Relaxed surfaces of Ta5BN2 (R-3m)

Miller indices refer to the conventional cell with roughly a = 3.1 Å, c = 76.0 Å. A slab's termination, or an adsorbate's site, needn't be the most stable one. Unless it was free, the lattice is the bulk crystal's, which may come from another functional.

A (1 0 -1 16) slab (10 B, 20 N and 50 Ta atoms), relaxed in r2SCAN:
80
Lattice="3.0802 0 0 0 28.9026 0 0 0 24.9344" pbc="T T F"
B 0 14.724 7.478
N 1.54 8.888 7.581
Ta 1.54 12.997 7.606
N 0 3.332 7.661
Ta 0 7.424 7.734
N 1.54 26.68 7.733
Ta 1.54 1.872 7.808
N 0 21.133 7.815
Ta 0 10.358 7.937
B 1.54 15.334 7.945
Ta 1.54 19.691 7.922
Ta 0 25.22 7.881
Ta 1.54 4.814 8
Ta 1.54 22.621 8.137
Ta 0 28.164 8.07
Ta 0 17.11 8.218
Ta 0 14.358 9.824
B 1.54 16.152 9.751
Ta 1.54 8.811 9.923
Ta 0 3.256 9.997
N 0 10.321 10.047
N 1.54 4.767 10.105
Ta 0 21.024 10.14
Ta 1.54 26.596 10.071
Ta 1.54 11.834 10.191
N 1.54 22.537 10.24
N 0 28.111 10.172
Ta 1.54 0.729 10.319
Ta 0 6.287 10.251
Ta 0 24.06 10.399
B 0 16.644 10.509
Ta 1.54 18.451 10.495
Ta 1.54 15.697 12.119
B 0 17.493 12.095
Ta 0 10.115 12.225
Ta 1.54 4.556 12.295
N 0 6.068 12.432
N 1.54 11.625 12.352
Ta 1.54 22.342 12.425
Ta 0 27.898 12.361
N 1.54 0.513 12.502
Ta 0 13.142 12.51
Ta 0 2.025 12.639
Ta 1.54 7.586 12.574
N 0 23.859 12.583
Ta 1.54 25.369 12.709
B 1.54 17.991 12.84
Ta 0 19.787 12.815
Ta 0 17.033 14.439
B 1.54 18.84 14.425
Ta 1.54 11.424 14.535
Ta 0 5.853 14.616
Ta 1.54 0.294 14.683
N 0 12.946 14.694
Ta 0 23.65 14.744
N 0 1.815 14.829
N 1.54 7.373 14.763
Ta 1.54 14.46 14.795
Ta 1.54 3.326 14.937
Ta 0 8.888 14.864
N 1.54 25.163 14.888
Ta 0 26.673 15.011
Ta 1.54 21.126 15.111
B 0 19.332 15.183
Ta 1.54 18.373 16.717
Ta 0 12.863 16.797
Ta 0 1.767 16.934
Ta 1.54 7.32 16.864
Ta 0 15.793 17.013
B 0 20.15 16.99
Ta 1.54 25.126 16.997
Ta 0 4.709 17.126
Ta 1.54 10.264 17.054
N 1.54 14.351 17.119
N 0 8.804 17.201
Ta 1.54 28.06 17.2
N 1.54 3.249 17.274
Ta 0 22.487 17.328
N 0 26.595 17.354
B 1.54 20.76 17.456

A (0001) slab (4 B, 8 N and 20 Ta atoms), relaxed in r2SCAN with the first 22 atoms held:
32
Lattice="3.0802 0 0 0 5.335 0 0 0 40.0587" pbc="T T F"
N 0 0 12.342
N 1.54 2.667 12.342
Ta 0 1.778 13.598
Ta 1.54 4.446 13.598
Ta 1.54 0.889 15.973
Ta 0 3.557 15.973
N 0 0 17.221
N 1.54 2.667 17.221
Ta 0 1.778 18.465
Ta 1.54 4.446 18.465
Ta 1.54 0.889 20.875
Ta 0 3.557 20.875
B 0 0 22.445
B 1.54 2.667 22.445
B 0 1.778 22.505
B 1.54 4.446 22.505
Ta 1.54 0.889 24.076
Ta 0 3.557 24.076
Ta 0 0 26.485
Ta 1.54 2.667 26.485
N 0 1.778 27.73
N 1.54 4.446 27.73
N 0 0.078 7.76
Ta 1.54 4.506 8.623
Ta 0 1.774 8.78
Ta 1.54 0.875 11.089
Ta 0 3.551 11.081
Ta 1.54 0.902 28.979
Ta 0 3.564 28.986
Ta 0 0.011 31.281
Ta 1.54 2.607 31.438
N 0 1.7 32.31

A (1 0 -1 10) slab (10 B, 20 N and 50 Ta atoms), relaxed in r2SCAN:
80
Lattice="3.0802 0 0 0 26.6837 0 0 0 28.5417" pbc="T T F"
Ta 0 1.598 7.56
Ta 1.54 4.093 7.659
N 0 5.533 7.823
Ta 1.54 6.945 8.402
Ta 0 9.517 8.586
N 1.54 10.979 8.697
B 1.54 0.364 8.769
Ta 0 12.382 9.278
Ta 1.54 14.985 9.449
B 0 0.456 9.536
N 0 16.451 9.548
Ta 1.54 2.432 9.978
Ta 0 5.024 10.076
Ta 1.54 17.86 10.128
Ta 0 20.468 10.289
N 1.54 21.939 10.39
N 1.54 6.483 10.452
Ta 0 7.934 10.893
Ta 1.54 10.472 10.975
Ta 0 23.343 10.99
Ta 1.54 26.002 10.966
B 0 1.119 11.304
N 0 11.954 11.334
Ta 1.54 13.427 11.744
Ta 0 15.966 11.827
B 1.54 1.469 12.126
N 1.54 17.447 12.186
Ta 0 3.274 12.476
Ta 1.54 5.855 12.545
Ta 0 18.922 12.597
Ta 1.54 21.466 12.664
N 0 7.323 12.996
N 0 22.939 13.052
Ta 1.54 8.794 13.401
Ta 0 11.337 13.444
Ta 0 0.268 13.52
Ta 1.54 24.411 13.476
N 1.54 12.817 13.845
B 1.54 2.042 13.86
Ta 0 14.292 14.244
Ta 1.54 16.836 14.298
B 0 2.402 14.682
N 0 18.311 14.697
Ta 1.54 4.176 15.022
Ta 0 6.717 15.066
Ta 1.54 19.791 15.097
Ta 0 22.334 15.141
N 1.54 8.189 15.489
N 1.54 23.805 15.546
Ta 0 9.662 15.877
Ta 1.54 12.206 15.945
Ta 0 25.273 15.997
Ta 1.54 1.17 16.066
B 0 2.976 16.415
N 0 13.682 16.355
Ta 1.54 15.162 16.714
Ta 0 17.701 16.798
B 1.54 3.326 17.237
N 1.54 19.174 17.208
Ta 0 5.126 17.576
Ta 1.54 7.785 17.551
Ta 0 20.656 17.566
Ta 1.54 23.194 17.649
N 0 24.645 18.09
N 0 9.189 18.151
Ta 1.54 10.661 18.252
Ta 0 13.268 18.414
Ta 1.54 26.104 18.466
Ta 0 2.013 18.564
B 1.54 3.988 19.006
N 1.54 14.677 18.994
Ta 0 16.143 19.092
Ta 1.54 18.746 19.264
B 0 4.081 19.772
N 0 20.149 19.845
Ta 1.54 21.611 19.956
Ta 0 24.183 20.14
N 1.54 25.595 20.719
Ta 0 0.351 20.883
Ta 1.54 2.847 20.982
